Relaxed point defects in PrPt2 (Fd-3m)

Each is one defect in a periodic cell, named by the atoms that it adds and removes. Nearby atoms may have rearranged, and its site needn't be the most stable one. Unless it was free, the lattice is the bulk crystal's, which may come from another functional.

One interstitial H atom (HPr16Pt32), relaxed in r2SCAN with the lattice free:
49
Lattice="7.7914 -7.7914 -0.0005 -0.0098 -7.8007 7.8091 -7.8007 -0.0097 -7.809" pbc="T T T"
Pt 0.964 -8.789 -4.885
Pt -0.98 -6.845 -4.922
Pt -2.935 -4.89 -4.91
Pt -4.881 -2.943 -4.877
Pr -7.796 -3.908 -3.896
Pr -3.917 -0.029 -3.896
Pt -0.991 -8.787 -2.943
Pt 0.962 -6.834 -2.943
Pt -4.881 -4.896 -2.935
Pt -2.929 -2.944 -2.935
Pr -1.955 -5.87 -2.128
Pr 1.925 -9.75 -1.945
Pt 0.959 -12.685 -0.984
Pt -0.996 -10.731 -0.985
Pt -2.942 -8.785 -0.997
Pt 4.86 -8.784 -0.984
Pt -4.895 -6.853 -0.993
Pt 2.907 -6.829 -0.985
Pt 0.96 -4.883 -0.997
Pt -0.972 -2.93 -0.993
Pr -0.043 -7.782 -0.005
Pr -3.897 -3.928 -0.021
H -2.087 -5.737 0.199
Pt -0.994 -12.686 0.956
Pt 0.958 -10.728 0.955
Pt -4.904 -8.82 0.962
Pt 2.903 -8.783 0.955
Pt -3.022 -6.919 1.032
Pt 4.861 -6.831 0.956
Pt -0.906 -4.803 1.032
Pt 0.995 -2.921 0.962
Pr 1.925 -13.659 1.944
Pr 5.834 -9.75 1.944
Pr -1.971 -9.768 1.951
Pr 1.943 -5.854 1.951
Pt 2.912 -10.737 2.905
Pt 0.954 -8.779 2.907
Pt -0.989 -6.836 2.947
Pt 4.857 -12.682 2.953
Pr 0.013 -11.681 3.876
Pr 3.856 -7.837 3.876
Pt 2.898 -12.676 4.872
Pt 4.851 -10.723 4.872
Pt -0.987 -8.792 4.871
Pt 0.967 -6.838 4.871
Pr 5.829 -13.654 5.841
Pr 1.934 -9.759 5.861
Pr 3.883 -11.708 7.79
Pr -0.009 -7.815 7.79
